Relaxed structures: P4132 Mo3Al2C(110) on Fm-3m Th(111)

2 cells of Mo3Al2C(110) on 12 of Th(111), with [001] along [10-1]; the film is strained by +3.7% and −4.7% in the plane and −0.1% along its normal. The learned potential PET-MAD placed the film on the substrate, for up to three pairs of terminations. DFT then relaxed up to 6 Å on each side of the interface, with the rest of the substrate held and the rest of the film rigid, and the same atoms of each slab alone.

The interface (48 Al, 24 C, 72 Mo and 48 Th atoms), relaxed in r2SCAN+rVV10:
192
Lattice="-7.102 0 0 0 -18.4515 0 0 0 38.4" pbc="T T F"
Th -3.551 -18.415 7.058
Th 0 -18.415 7.058
Th -5.326 -15.34 7.058
Th -1.775 -15.34 7.058
Th -3.551 -12.265 7.058
Th 0 -12.265 7.058
Th -5.326 -9.19 7.058
Th -1.775 -9.19 7.058
Th -3.551 -6.114 7.058
Th 0 -6.114 7.058
Th -5.326 -3.039 7.058
Th -1.775 -3.039 7.058
Th -5.327 -17.419 9.809
Th -1.776 -17.419 9.809
Th -3.551 -14.344 9.809
Th 0 -14.344 9.809
Th -5.327 -11.268 9.809
Th -1.776 -11.268 9.809
Th -3.551 -8.193 9.809
Th 0 -8.193 9.809
Th -5.327 -5.118 9.809
Th -1.776 -5.118 9.809
Th -3.551 -2.043 9.809
Th 0 -2.043 9.809
Th -0.07 -16.562 12.546
Th -5.322 -1.165 12.534
Th -5.242 -13.431 12.633
Th -5.266 -7.15 12.56
Th -0.024 -4.106 12.639
Th -3.484 -16.476 12.741
Th -0.057 -10.419 12.774
Th -3.527 -10.253 12.825
Th -1.753 -7.221 12.764
Th -3.467 -4.179 12.846
Th -1.901 -13.346 12.873
Th -1.85 -1.123 12.908
Th -5.711 -17.967 15.2
Th -7.08 -14.907 15.344
Th -5.745 -8.787 15.26
Th -0.014 -5.739 15.312
Th -5.247 -2.744 15.606
Th -5.207 -11.909 15.688
Th -1.762 -17.69 16.228
Th -3.923 -15.198 16.209
Th -3.92 -6.116 16.189
Th -1.751 -8.552 16.269
Th -1.82 -2.732 16.4
Th -1.833 -11.918 16.451
C -6.627 -12.18 17.583
Al -4.162 -9.596 17.647
C -6.614 -2.953 17.567
Al -4.167 -0.394 17.607
Al -1.502 -14.906 17.832
Al -1.511 -5.675 17.82
Mo -6.345 -16.749 18.135
Mo -6.872 -10.117 18.177
Mo -6.358 -7.503 18.151
Mo -5.93 -4.911 18.25
Mo -6.899 -0.897 18.161
Mo -5.957 -14.142 18.26
C -1.085 -17.752 18.737
C -4.591 -15.634 18.758
C -1.078 -8.549 18.759
C -4.587 -6.431 18.758
Mo -4.882 -2.584 18.942
Mo -4.874 -11.812 18.951
Mo -0.893 -12.575 19.144
Mo -0.886 -3.356 19.118
Mo -2.925 -16.79 19.237
Mo -2.896 -7.561 19.248
Mo -2.271 -10.209 19.603
Mo -2.256 -0.985 19.582
Mo -3.435 -14.074 19.681
Mo -3.443 -4.854 19.672
C -2.889 -12.124 19.88
C -2.891 -2.9 19.87
Al -5.037 -9.287 20.01
Al -5.036 -0.062 19.98
Al -0.628 -15.063 20.147
Al -0.631 -5.838 20.137
Mo -0.503 -17.581 20.828
Al -5.986 -13.353 20.829
Al -6.784 -10.934 20.794
Mo -0.507 -8.355 20.844
Al -5.997 -4.124 20.825
Al -6.781 -1.708 20.787
Mo -5.21 -15.986 20.856
Mo -5.206 -6.761 20.856
Mo -4.059 -11.402 21.628
Mo -4.052 -2.168 21.624
Mo -1.659 -12.924 21.683
Mo -1.673 -3.699 21.677
Al -3.307 -17.973 21.755
Al -2.445 -15.621 21.791
Al -3.302 -8.742 21.768
Al -2.444 -6.387 21.793
C -6.416 -16.781 22.473
Al -4.201 -13.957 22.485
Al -1.506 -10.365 22.47
C -6.41 -7.554 22.477
Al -4.208 -4.729 22.482
Al -1.505 -1.139 22.466
Mo -6.921 -14.797 22.965
Mo -5.896 -9.534 22.955
Mo -6.92 -5.57 22.963
Mo -5.899 -0.31 22.951
Mo -6.415 -12.164 23.183
Mo -6.415 -2.938 23.183
Mo -1.085 -17.223 23.682
Mo -4.637 -16.335 23.688
C -1.086 -13.256 23.686
C -4.633 -11.074 23.678
Mo -1.085 -7.997 23.682
Mo -4.637 -7.109 23.688
C -1.086 -4.03 23.686
C -4.633 -1.849 23.678
Mo -2.862 -12.168 24.186
Mo -2.862 -2.943 24.186
Mo -2.318 -14.802 24.483
Mo -3.409 -9.525 24.491
Mo -2.318 -5.576 24.483
Mo -3.409 -0.299 24.491
C -2.861 -16.776 24.862
Al -5.052 -13.942 24.901
Al -0.675 -10.39 24.899
C -2.861 -7.551 24.862
Al -5.052 -4.716 24.901
Al -0.675 -1.165 24.899
Al -5.98 -17.954 25.549
Al -5.98 -8.728 25.549
Al -6.853 -15.6 25.552
Al -6.853 -6.374 25.552
Mo -0.537 -12.934 25.739
Mo -5.191 -11.391 25.73
Mo -0.537 -3.709 25.739
Mo -5.191 -2.166 25.73
Mo -1.637 -17.537 26.46
Mo -4.086 -16.018 26.458
Mo -1.637 -8.311 26.46
Mo -4.086 -6.792 26.458
Al -3.287 -13.349 26.626
Al -2.438 -10.981 26.625
Al -3.287 -4.123 26.626
Al -2.438 -1.756 26.625
Al -1.459 -14.989 27.337
C -6.413 -12.163 27.314
Al -4.27 -9.344 27.335
Al -1.459 -5.763 27.337
C -6.413 -2.937 27.314
Al -4.27 -0.118 27.335
Mo -5.865 -14.13 27.703
Mo -6.967 -10.197 27.701
Mo -5.865 -4.904 27.703
Mo -6.967 -0.972 27.701
Mo -6.413 -16.779 27.966
Mo -6.413 -7.553 27.966
C -1.077 -17.842 28.485
C -4.65 -15.707 28.481
C -1.077 -8.616 28.485
C -4.65 -6.481 28.481
Mo -1.013 -12.611 28.556
Mo -4.712 -11.724 28.552
Mo -1.013 -3.385 28.556
Mo -4.712 -2.498 28.552
Mo -2.87 -16.782 28.987
Mo -2.87 -7.556 28.987
Mo -3.385 -14.163 29.155
Mo -2.343 -10.168 29.155
Mo -3.385 -4.937 29.155
Mo -2.343 -0.942 29.155
C -2.862 -12.165 29.538
C -2.862 -2.939 29.538
Al -0.748 -15.02 29.914
Al -4.98 -9.315 29.911
Al -0.748 -5.794 29.914
Al -4.98 -0.089 29.911
Mo -0.367 -17.623 30.359
Mo -5.361 -15.936 30.356
Mo -0.367 -8.397 30.359
Mo -5.361 -6.71 30.356
Al -5.921 -13.347 30.538
Al -6.906 -10.985 30.531
Al -5.921 -4.121 30.538
Al -6.906 -1.76 30.531
Mo -1.726 -12.838 31.1
Mo -3.99 -11.494 31.1
Mo -1.726 -3.612 31.1
Mo -3.99 -2.268 31.1
Al -2.914 -18.145 31.479
Al -2.823 -15.4 31.483
Al -2.914 -8.92 31.479
Al -2.823 -6.175 31.483

The strained slab of P4132 Mo3Al2C(110) alone (48 Al, 24 C and 72 Mo atoms), relaxed in r2SCAN+rVV10:
144
Lattice="-7.102 0 0 0 -18.4515 0 0 0 26.88" pbc="T T F"
Al -4.213 -9.635 6.532
Al -4.213 -0.409 6.532
Al -1.21 -15.58 6.575
Al -1.21 -6.354 6.575
C -6.389 -12.334 6.759
C -6.389 -3.108 6.759
Mo -5.945 -14.308 7.215
Mo -6.886 -10.379 7.236
Mo -5.945 -5.082 7.215
Mo -6.886 -1.153 7.236
Mo -6.073 -17.024 7.312
Mo -6.073 -7.798 7.312
C -0.991 -17.696 7.578
C -4.488 -15.712 7.637
C -0.991 -8.47 7.578
C -4.488 -6.486 7.637
Mo -1.054 -12.881 7.733
Mo -1.054 -3.655 7.733
Mo -4.622 -11.917 7.755
Mo -4.623 -2.691 7.755
Mo -2.973 -17.032 8.063
Mo -2.973 -7.806 8.063
Mo -2.179 -10.327 8.475
Mo -2.179 -1.101 8.475
Mo -3.369 -14.255 8.568
Mo -3.369 -5.029 8.568
C -2.767 -12.268 8.845
C -2.767 -3.042 8.845
Al -0.614 -15.208 8.988
Al -4.968 -9.559 8.962
Al -0.614 -5.982 8.989
Al -4.968 -0.333 8.962
Al -6.793 -11.177 9.645
Al -6.793 -1.951 9.645
Mo -0.421 -17.766 9.699
Al -5.91 -13.541 9.66
Mo -0.421 -8.541 9.699
Al -5.91 -4.315 9.66
Mo -5.192 -16.171 9.752
Mo -5.192 -6.945 9.752
Mo -1.553 -13.113 10.487
Mo -4.018 -11.609 10.466
Mo -1.553 -3.887 10.487
Mo -4.018 -2.383 10.466
Al -3.222 -18.137 10.643
Al -2.388 -15.8 10.647
Al -3.222 -8.911 10.643
Al -2.388 -6.574 10.647
C -6.362 -16.97 11.34
Al -4.134 -14.132 11.348
Al -1.458 -10.558 11.339
C -6.362 -7.745 11.34
Al -4.134 -4.906 11.348
Al -1.458 -1.332 11.339
Mo -6.863 -14.982 11.814
Mo -5.835 -9.729 11.795
Mo -6.863 -5.756 11.814
Mo -5.835 -0.503 11.795
Mo -6.352 -12.349 12.042
Mo -6.352 -3.123 12.042
Mo -1.022 -17.409 12.541
Mo -4.574 -16.521 12.547
C -1.023 -13.442 12.546
C -4.569 -11.26 12.537
Mo -1.022 -8.183 12.541
Mo -4.574 -7.295 12.547
C -1.023 -4.216 12.546
C -4.569 -2.034 12.537
Mo -2.799 -12.354 13.045
Mo -2.799 -3.128 13.045
Mo -2.255 -14.987 13.342
Mo -3.346 -9.71 13.35
Mo -2.255 -5.762 13.342
Mo -3.346 -0.485 13.35
C -2.797 -16.962 13.721
C -2.797 -7.736 13.721
Al -4.989 -14.127 13.76
Al -0.612 -10.576 13.758
Al -4.989 -4.901 13.76
Al -0.612 -1.35 13.758
Al -5.917 -18.139 14.408
Al -6.79 -15.785 14.411
Al -5.917 -8.913 14.408
Al -6.79 -6.559 14.411
Mo -0.474 -13.12 14.598
Mo -5.128 -11.577 14.589
Mo -0.474 -3.894 14.598
Mo -5.128 -2.351 14.589
Mo -1.574 -17.722 15.319
Mo -4.023 -16.203 15.317
Mo -1.574 -8.497 15.319
Mo -4.023 -6.977 15.317
Al -3.224 -13.534 15.485
Al -2.375 -11.167 15.485
Al -3.224 -4.309 15.485
Al -2.375 -1.941 15.485
Al -1.396 -15.174 16.196
C -6.35 -12.348 16.173
Al -4.207 -9.529 16.194
Al -1.396 -5.948 16.196
C -6.35 -3.123 16.173
Al -4.207 -0.303 16.194
Mo -5.802 -14.315 16.563
Mo -6.904 -10.383 16.56
Mo -5.802 -5.09 16.563
Mo -6.904 -1.157 16.56
Mo -6.35 -16.964 16.825
Mo -6.35 -7.739 16.825
C -1.014 -18.027 17.344
C -4.587 -15.892 17.34
C -1.014 -8.802 17.344
C -4.587 -6.667 17.34
Mo -0.95 -12.796 17.415
Mo -4.649 -11.909 17.411
Mo -0.95 -3.57 17.415
Mo -4.649 -2.683 17.411
Mo -2.807 -16.967 17.846
Mo -2.807 -7.741 17.846
Mo -3.322 -14.348 18.014
Mo -2.28 -10.353 18.014
Mo -3.322 -5.122 18.014
Mo -2.28 -1.127 18.014
C -2.799 -12.35 18.397
C -2.799 -3.125 18.397
Al -0.685 -15.205 18.773
Al -4.917 -9.5 18.77
Al -0.685 -5.979 18.773
Al -4.917 -0.274 18.77
Mo -0.304 -17.808 19.218
Mo -5.298 -16.121 19.215
Mo -0.304 -8.583 19.218
Mo -5.298 -6.895 19.215
Al -5.857 -13.532 19.397
Al -6.843 -11.171 19.39
Al -5.857 -4.306 19.397
Al -6.843 -1.945 19.39
Mo -1.663 -13.023 19.959
Mo -3.927 -11.679 19.959
Mo -1.663 -3.798 19.959
Mo -3.927 -2.453 19.959
Al -2.851 -18.331 20.338
Al -2.76 -15.585 20.342
Al -2.851 -9.105 20.338
Al -2.76 -6.36 20.342

The interface (48 Al, 24 C, 72 Mo and 48 Th atoms), relaxed in r2SCAN+rVV10:
192
Lattice="-7.102 0 0 0 -18.4515 0 0 0 38.4" pbc="T T F"
Th -3.551 -18.415 7.238
Th 0 -18.415 7.238
Th -5.326 -15.34 7.238
Th -1.775 -15.34 7.238
Th -3.551 -12.265 7.238
Th 0 -12.265 7.238
Th -5.326 -9.19 7.238
Th -1.775 -9.19 7.238
Th -3.551 -6.114 7.238
Th 0 -6.114 7.238
Th -5.326 -3.039 7.238
Th -1.775 -3.039 7.238
Th -5.327 -17.419 9.989
Th -1.776 -17.419 9.989
Th -3.551 -14.344 9.989
Th 0 -14.344 9.989
Th -5.327 -11.268 9.989
Th -1.776 -11.268 9.989
Th -3.551 -8.193 9.989
Th 0 -8.193 9.989
Th -5.327 -5.118 9.989
Th -1.776 -5.118 9.989
Th -3.551 -2.043 9.989
Th 0 -2.043 9.989
Th -5.252 -13.442 12.723
Th -3.614 -16.487 12.848
Th -0.149 -16.482 12.809
Th -3.573 -4.166 12.837
Th -0.043 -4.091 12.772
Th -1.663 -13.361 12.867
Th -3.394 -10.363 12.94
Th -7.096 -10.275 12.946
Th -5.159 -7.355 12.904
Th -1.648 -7.21 12.932
Th -5.403 -0.98 12.927
Th -1.827 -1.101 13.005
Th -5.862 -15.241 15.478
Th -5.356 -11.856 15.498
Th -6.452 -5.943 15.454
Th -5.243 -2.877 15.476
Th -2.972 -6.014 15.808
Th -2.372 -15.09 15.893
Th -1.754 -11.97 15.903
Th -1.734 -3.049 15.968
Th -3.605 -18.386 16.245
Th -0.446 -18.003 16.255
Th -0.642 -8.714 16.347
Th -3.695 -9.237 16.391
Mo -4.707 -5.096 17.947
Mo -4.609 -14.379 17.952
Mo -6.658 -12.641 17.96
Mo -6.639 -3.344 18.022
Al -5.306 -16.892 18.139
Al -5.43 -7.603 18.1
Al -5.971 -10.126 18.184
Al -5.868 -0.891 18.214
C -2.068 -18.106 18.326
Al -0.169 -15.253 18.296
Al -3.993 -11.8 18.309
Al -0.33 -5.956 18.303
Al -3.95 -2.557 18.302
C -2.137 -8.898 18.384
Mo -1.57 -10.867 19.03
Mo -2.724 -6.943 19.047
Mo -1.539 -1.609 18.997
Mo -2.635 -16.171 19.054
Mo -2.083 -13.53 19.243
Mo -2.137 -4.274 19.291
Mo -0.497 -17.7 19.767
Mo -3.716 -9.326 19.788
Mo -0.545 -8.475 19.782
Mo -3.649 -0.101 19.774
C -3.855 -14.588 19.852
C -0.354 -12.429 19.856
C -3.904 -5.354 19.85
C -0.381 -3.176 19.887
Mo -5.664 -13.525 20.358
Mo -5.69 -4.29 20.388
Mo -5.073 -16.172 20.661
Mo -6.238 -10.868 20.678
Mo -5.104 -6.949 20.668
Mo -6.24 -1.629 20.701
C -5.637 -18.13 20.814
C -5.674 -8.905 20.815
Al -0.681 -15.307 20.927
Al -3.523 -11.74 20.928
Al -0.709 -6.084 20.934
Al -3.527 -2.506 20.938
Al -2.513 -16.937 21.683
Al -1.695 -10.102 21.679
Al -2.533 -7.719 21.682
Al -1.681 -0.871 21.673
Mo -3.309 -14.256 21.856
Mo -0.889 -12.795 21.87
Mo -3.325 -5.033 21.858
Mo -0.874 -3.585 21.897
Mo -6.883 -17.395 22.551
Mo -4.438 -9.662 22.558
Mo -6.894 -8.169 22.552
Mo -4.414 -0.43 22.551
Al -6.113 -14.716 22.775
Al -5.203 -12.335 22.774
Al -6.12 -5.494 22.782
Al -5.2 -3.108 22.787
Al -4.305 -16.362 23.413
C -2.108 -13.526 23.449
Al -7.024 -10.688 23.415
Al -4.305 -7.136 23.413
C -2.108 -4.301 23.449
Al -7.024 -1.462 23.415
Mo -1.568 -15.502 23.837
Mo -2.65 -11.548 23.833
Mo -1.568 -6.276 23.837
Mo -2.65 -2.322 23.833
Mo -2.112 -18.136 24.13
Mo -2.112 -8.911 24.13
C -0.329 -17.047 24.625
Mo -3.883 -13.97 24.629
Mo -0.333 -13.082 24.635
C -3.885 -10.003 24.633
C -0.329 -7.821 24.625
Mo -3.883 -4.744 24.629
Mo -0.333 -3.856 24.635
C -3.885 -0.777 24.633
Mo -5.66 -18.141 25.133
Mo -5.66 -8.915 25.133
Mo -6.207 -15.497 25.438
Mo -5.116 -11.549 25.43
Mo -6.207 -6.272 25.438
Mo -5.116 -2.323 25.43
Al -3.474 -16.363 25.846
C -5.659 -13.523 25.809
Al -0.748 -10.688 25.848
Al -3.474 -7.137 25.846
C -5.659 -4.297 25.809
Al -0.748 -1.462 25.848
Al -1.656 -14.706 26.459
Al -2.569 -12.34 26.461
Al -1.656 -5.481 26.459
Al -2.569 -3.114 26.461
Mo -0.875 -17.389 26.692
Mo -3.346 -9.655 26.698
Mo -0.875 -8.163 26.692
Mo -3.346 -0.429 26.698
Mo -4.455 -14.279 27.415
Mo -6.868 -12.769 27.408
Mo -4.455 -5.053 27.415
Mo -6.868 -3.543 27.408
Al -5.229 -16.946 27.54
Al -6.095 -10.101 27.542
Al -5.229 -7.721 27.54
Al -6.095 -0.876 27.542
C -2.111 -18.135 28.281
Al -7.079 -15.336 28.279
Al -4.245 -11.712 28.28
C -2.111 -8.909 28.281
Al -7.079 -6.11 28.279
Al -4.245 -2.486 28.28
Mo -2.692 -16.163 28.584
Mo -1.533 -10.881 28.586
Mo -2.692 -6.938 28.584
Mo -1.533 -1.655 28.586
Mo -2.106 -13.524 28.857
Mo -2.106 -4.298 28.857
C -3.87 -14.567 29.425
C -0.345 -12.464 29.418
C -3.87 -5.341 29.425
C -0.345 -3.239 29.418
Mo -0.475 -17.683 29.616
Mo -3.744 -9.367 29.621
Mo -0.475 -8.457 29.616
Mo -3.744 -0.141 29.621
Mo -5.131 -16.177 30.02
Mo -5.67 -13.525 29.988
Mo -6.188 -10.864 30.029
Mo -5.131 -6.951 30.02
Mo -5.67 -4.3 29.988
Mo -6.188 -1.638 30.029
C -5.66 -18.134 30.255
C -5.66 -8.909 30.255
Al -0.548 -15.281 30.899
Al -3.672 -11.771 30.901
Al -0.548 -6.056 30.899
Al -3.672 -2.546 30.901
Mo -3.054 -14.374 31.224
Mo -1.164 -12.674 31.22
Mo -3.054 -5.149 31.224
Mo -1.164 -3.448 31.22
Al -2.561 -16.914 31.345
Al -1.661 -10.132 31.348
Al -2.561 -7.688 31.345
Al -1.661 -0.906 31.348

The strained slab of P4132 Mo3Al2C(110) alone (48 Al, 24 C and 72 Mo atoms), relaxed in r2SCAN+rVV10:
144
Lattice="-7.102 0 0 0 -18.4515 0 0 0 26.88" pbc="T T F"
Al -5.095 -16.548 6.699
Al -6.06 -9.787 6.699
Al -5.095 -7.322 6.699
Al -6.06 -0.562 6.699
Mo -4.609 -13.995 6.798
Mo -6.547 -12.339 6.798
Mo -4.609 -4.77 6.798
Mo -6.547 -3.114 6.798
Al -0.071 -14.946 7.053
Al -3.983 -11.389 7.053
Al -0.071 -5.72 7.053
Al -3.983 -2.163 7.053
C -2.026 -17.78 7.752
C -2.026 -8.555 7.752
Mo -2.027 -13.168 7.97
Mo -2.027 -3.942 7.97
Mo -2.559 -15.824 8.065
Mo -1.495 -10.511 8.065
Mo -2.559 -6.598 8.065
Mo -1.494 -1.286 8.065
Mo -3.927 -18.238 8.463
Mo -0.126 -17.323 8.461
Mo -3.927 -9.013 8.463
Mo -0.126 -8.097 8.461
C -3.817 -14.187 8.61
C -0.236 -12.148 8.61
C -3.817 -4.961 8.61
C -0.236 -2.922 8.61
Mo -5.578 -13.168 9.211
Mo -5.578 -3.942 9.211
Mo -5.035 -15.794 9.423
Mo -6.121 -10.54 9.424
Mo -5.035 -6.568 9.423
Mo -6.121 -1.314 9.424
Al -0.602 -14.963 9.705
Al -3.453 -11.372 9.705
Al -0.602 -5.738 9.705
Al -3.453 -2.146 9.705
C -5.576 -17.781 9.8
C -5.576 -8.555 9.8
Al -2.445 -16.589 10.515
Al -1.61 -9.745 10.514
Al -2.445 -7.363 10.515
Al -1.61 -0.519 10.514
Mo -3.167 -13.945 10.604
Mo -0.886 -12.389 10.603
Mo -3.167 -4.719 10.604
Mo -0.886 -3.164 10.603
Mo -6.813 -17.022 11.371
Mo -4.345 -9.318 11.377
Mo -6.813 -7.796 11.371
Mo -4.345 -0.092 11.377
Al -6.05 -14.359 11.581
Al -5.108 -11.976 11.58
Al -6.05 -5.133 11.581
Al -5.108 -2.751 11.58
Al -4.222 -16.005 12.219
Al -6.941 -10.331 12.222
Al -4.222 -6.779 12.219
Al -6.941 -1.105 12.222
C -2.025 -13.169 12.256
C -2.025 -3.944 12.256
Mo -1.485 -15.145 12.644
Mo -2.567 -11.191 12.639
Mo -1.485 -5.919 12.644
Mo -2.567 -1.966 12.639
Mo -2.029 -17.779 12.937
Mo -2.029 -8.554 12.937
C -0.246 -16.69 13.432
Mo -3.8 -13.613 13.435
Mo -0.251 -12.725 13.442
C -3.802 -9.646 13.44
C -0.246 -7.464 13.432
Mo -3.8 -4.387 13.435
Mo -0.251 -3.499 13.442
C -3.802 -0.42 13.44
Mo -5.578 -17.784 13.94
Mo -5.578 -8.558 13.94
Mo -6.124 -15.141 14.244
Mo -5.034 -11.192 14.236
Mo -6.124 -5.915 14.244
Mo -5.034 -1.966 14.236
C -5.576 -13.166 14.615
C -5.576 -3.94 14.615
Al -3.391 -16.006 14.653
Al -0.665 -10.331 14.655
Al -3.391 -6.78 14.653
Al -0.665 -1.105 14.655
Al -1.573 -14.35 15.266
Al -2.486 -11.983 15.268
Al -1.573 -5.124 15.266
Al -2.486 -2.757 15.268
Mo -0.792 -17.032 15.498
Mo -3.264 -9.298 15.505
Mo -0.792 -7.806 15.498
Mo -3.264 -0.072 15.505
Mo -4.373 -13.922 16.222
Mo -6.785 -12.412 16.215
Mo -4.373 -4.696 16.222
Mo -6.785 -3.187 16.215
Al -5.146 -16.59 16.347
Al -6.012 -9.745 16.349
Al -5.146 -7.364 16.347
Al -6.012 -0.519 16.349
C -2.028 -17.778 17.088
Al -6.997 -14.979 17.086
Al -4.162 -11.355 17.087
C -2.028 -8.552 17.088
Al -6.997 -5.754 17.086
Al -4.162 -2.13 17.087
Mo -2.609 -15.807 17.391
Mo -1.45 -10.524 17.393
Mo -2.609 -6.581 17.391
Mo -1.45 -1.298 17.393
Mo -2.023 -13.167 17.664
Mo -2.023 -3.941 17.664
C -3.788 -14.21 18.232
C -0.263 -12.108 18.225
C -3.788 -4.984 18.232
C -0.263 -2.882 18.225
Mo -3.661 -18.236 18.428
Mo -0.393 -17.326 18.423
Mo -3.661 -9.01 18.428
Mo -0.393 -8.1 18.423
Mo -5.048 -15.82 18.827
Mo -5.588 -13.168 18.795
Mo -6.105 -10.507 18.836
Mo -5.048 -6.594 18.827
Mo -5.588 -3.943 18.795
Mo -6.105 -1.281 18.836
C -5.577 -17.777 19.061
C -5.577 -8.552 19.061
Al -0.465 -14.924 19.706
Al -3.589 -11.414 19.708
Al -0.465 -5.699 19.706
Al -3.589 -2.189 19.708
Mo -2.971 -14.017 20.03
Mo -1.081 -12.317 20.027
Mo -2.971 -4.792 20.03
Mo -1.081 -3.091 20.027
Al -2.478 -16.557 20.151
Al -1.578 -9.775 20.155
Al -2.478 -7.331 20.151
Al -1.578 -0.549 20.155

The interface (48 Al, 24 C, 72 Mo and 48 Th atoms), relaxed in r2SCAN+rVV10:
192
Lattice="-7.102 0 0 0 -18.4515 0 0 0 38.4" pbc="T T F"
Th -3.551 -18.415 7.063
Th 0 -18.415 7.063
Th -5.326 -15.34 7.063
Th -1.775 -15.34 7.063
Th -3.551 -12.265 7.063
Th 0 -12.265 7.063
Th -5.326 -9.19 7.063
Th -1.775 -9.19 7.063
Th -3.551 -6.114 7.063
Th 0 -6.114 7.063
Th -5.326 -3.039 7.063
Th -1.775 -3.039 7.063
Th -5.327 -17.419 9.815
Th -1.776 -17.419 9.815
Th -3.551 -14.344 9.815
Th 0 -14.344 9.815
Th -5.327 -11.268 9.815
Th -1.776 -11.268 9.815
Th -3.551 -8.193 9.815
Th 0 -8.193 9.815
Th -5.327 -5.118 9.815
Th -1.776 -5.118 9.815
Th -3.551 -2.043 9.815
Th 0 -2.043 9.815
Th -1.703 -13.421 12.506
Th -0.023 -4.12 12.627
Th -6.868 -16.474 12.701
Th -3.492 -16.484 12.703
Th -3.692 -10.266 12.663
Th -3.607 -4.139 12.722
Th -1.708 -0.954 12.694
Th -5.255 -13.388 12.759
Th -0.044 -10.297 12.76
Th -1.905 -7.268 12.763
Th -5.384 -7.219 12.8
Th -5.294 -1.085 12.784
Th -1.333 -15.368 15.198
Th -2.658 -11.956 15.254
Th -2.162 -2.742 15.253
Th -0.422 -6.007 15.437
Th -6.418 -12.16 15.794
Th -5.896 -2.904 15.832
Th -7.096 -18.064 16.084
Th -3.907 -9.167 16.136
Th -0.128 -8.97 16.101
Th -4.117 -5.667 16.126
Th -3.707 -0.014 16.101
Th -4.7 -14.963 16.172
Al -1.806 -13.691 17.565
Al -1.598 -4.378 17.599
Al -2.272 -16.516 17.841
Al -2.155 -7.374 17.812
Mo -3.754 -11.97 17.943
Mo -3.678 -2.772 17.937
Mo -1.315 -10.826 17.964
Mo -1.179 -1.551 17.956
Al -5.652 -10.227 18.565
Al -5.574 -0.978 18.56
Mo -4.938 -16.826 18.7
Mo -7.095 -15.209 18.687
Mo -4.917 -7.621 18.65
Mo -7.016 -5.999 18.749
Al -6.459 -12.643 18.808
Al -6.41 -3.384 18.829
Al -4.396 -5.008 19.242
Al -0.366 -17.751 19.294
Al -4.396 -14.236 19.253
Al -0.353 -8.543 19.335
C -2.472 -2.153 19.548
C -2.528 -11.366 19.652
Mo -2.983 -0.162 19.787
Mo -2.99 -9.372 19.867
Mo -1.879 -13.3 20.121
Mo -1.879 -4.089 20.132
Mo -2.55 -15.906 20.326
Mo -2.49 -6.684 20.261
Mo -4.395 -11.777 20.584
Mo -0.595 -10.915 20.621
C -4.215 -7.858 20.638
Mo -4.292 -2.552 20.625
C -4.196 -17.144 20.675
C -0.602 -14.984 20.656
C -0.615 -5.724 20.689
Mo -0.625 -1.666 20.651
Mo -5.842 -15.908 21.17
Mo -5.895 -6.708 21.205
Mo -5.446 -9.375 21.427
Mo -5.45 -0.165 21.445
Mo -6.561 -13.327 21.549
Mo -6.518 -4.101 21.503
Al -1.048 -17.715 21.834
Al -3.851 -14.103 21.86
C -6.021 -11.34 21.898
Al -1.058 -8.513 21.85
Al -3.839 -4.913 21.86
C -6.009 -2.127 21.872
Al -2.897 -10.149 22.517
Al -2.889 -0.907 22.515
Al -2.005 -12.503 22.596
Al -2.018 -3.273 22.598
Mo -1.199 -15.188 22.715
Mo -3.658 -7.502 22.732
Mo -1.194 -5.965 22.732
Mo -3.686 -16.7 22.77
Mo -4.769 -12.102 23.462
Mo -0.117 -10.559 23.456
Mo -4.769 -2.876 23.462
Mo -0.117 -1.333 23.456
Al -6.436 -17.116 23.649
Al -5.552 -14.766 23.648
Al -6.436 -7.891 23.649
Al -5.552 -5.54 23.648
C -2.439 -15.942 24.331
Al -0.253 -13.104 24.298
Al -4.636 -9.552 24.295
C -2.439 -6.716 24.331
Al -0.253 -3.878 24.298
Al -4.636 -0.326 24.295
Mo -1.899 -17.917 24.719
Mo -2.982 -13.964 24.715
Mo -1.899 -8.691 24.719
Mo -2.982 -4.738 24.715
Mo -2.443 -11.326 25.012
Mo -2.443 -2.1 25.012
Mo -4.215 -16.385 25.511
Mo -0.665 -15.497 25.517
C -4.216 -12.418 25.516
C -0.66 -10.236 25.508
Mo -4.215 -7.16 25.511
Mo -0.665 -6.272 25.517
C -4.216 -3.193 25.516
C -0.66 -1.011 25.508
Mo -5.992 -11.331 26.015
Mo -5.992 -2.105 26.015
Mo -6.539 -17.913 26.32
Mo -5.448 -13.964 26.312
Mo -6.539 -8.687 26.32
Mo -5.448 -4.738 26.312
C -5.993 -15.938 26.694
Al -1.095 -13.114 26.715
Al -3.788 -9.539 26.713
C -5.993 -6.712 26.694
Al -1.095 -3.889 26.715
Al -3.788 -0.313 26.713
Al -2.019 -17.108 27.378
Al -2.865 -14.768 27.379
Al -2.019 -7.883 27.378
Al -2.865 -5.542 27.379
Mo -3.646 -12.064 27.562
Mo -1.237 -10.585 27.556
Mo -3.646 -2.838 27.562
Mo -1.237 -1.359 27.556
Mo -4.77 -16.703 28.291
Mo -0.115 -15.174 28.293
Mo -4.77 -7.478 28.291
Mo -0.115 -5.949 28.293
Al -6.422 -12.508 28.389
Al -5.562 -10.145 28.388
Al -6.422 -3.282 28.389
Al -5.562 -0.919 28.388
Al -0.274 -17.71 29.086
Al -4.607 -14.168 29.086
Al -0.274 -8.484 29.086
Al -4.607 -4.942 29.086
C -2.442 -11.323 29.328
C -2.442 -2.097 29.328
Mo -1.888 -13.273 29.506
Mo -2.996 -9.373 29.506
Mo -1.888 -4.047 29.506
Mo -2.996 -0.147 29.506
Mo -2.439 -15.94 29.938
Mo -2.439 -6.714 29.938
Mo -4.369 -11.748 30.244
Mo -0.516 -10.903 30.246
Mo -4.369 -2.522 30.244
Mo -0.516 -1.677 30.246
C -4.163 -17.089 30.413
C -0.723 -14.783 30.419
C -4.163 -7.864 30.413
C -0.723 -5.557 30.419
Mo -5.992 -15.939 30.694
Mo -5.992 -6.714 30.694
Mo -6.463 -13.304 30.864
Mo -5.518 -9.346 30.864
Mo -6.463 -4.078 30.864
Mo -5.518 -0.12 30.864
Al -1.03 -17.8 31.522
Al -3.852 -14.075 31.524
C -5.995 -11.324 31.467
Al -1.03 -8.574 31.522
Al -3.852 -4.849 31.524
C -5.995 -2.099 31.467
